Relaxed crystal structures

NaV2H6 (P4/mmm), relaxed in r2SCAN:
{"group": "P4/mmm", "cell": {"a": 5.103, "c": 3.605}, "sites": [["Na", "1a", 0, 0, 0], ["V", "2e", 0, 0.5, 0.5], ["H", "2f", 0, 0.5, 0], ["H", "4k", 0.2322, 0.2322, 0.5]]}
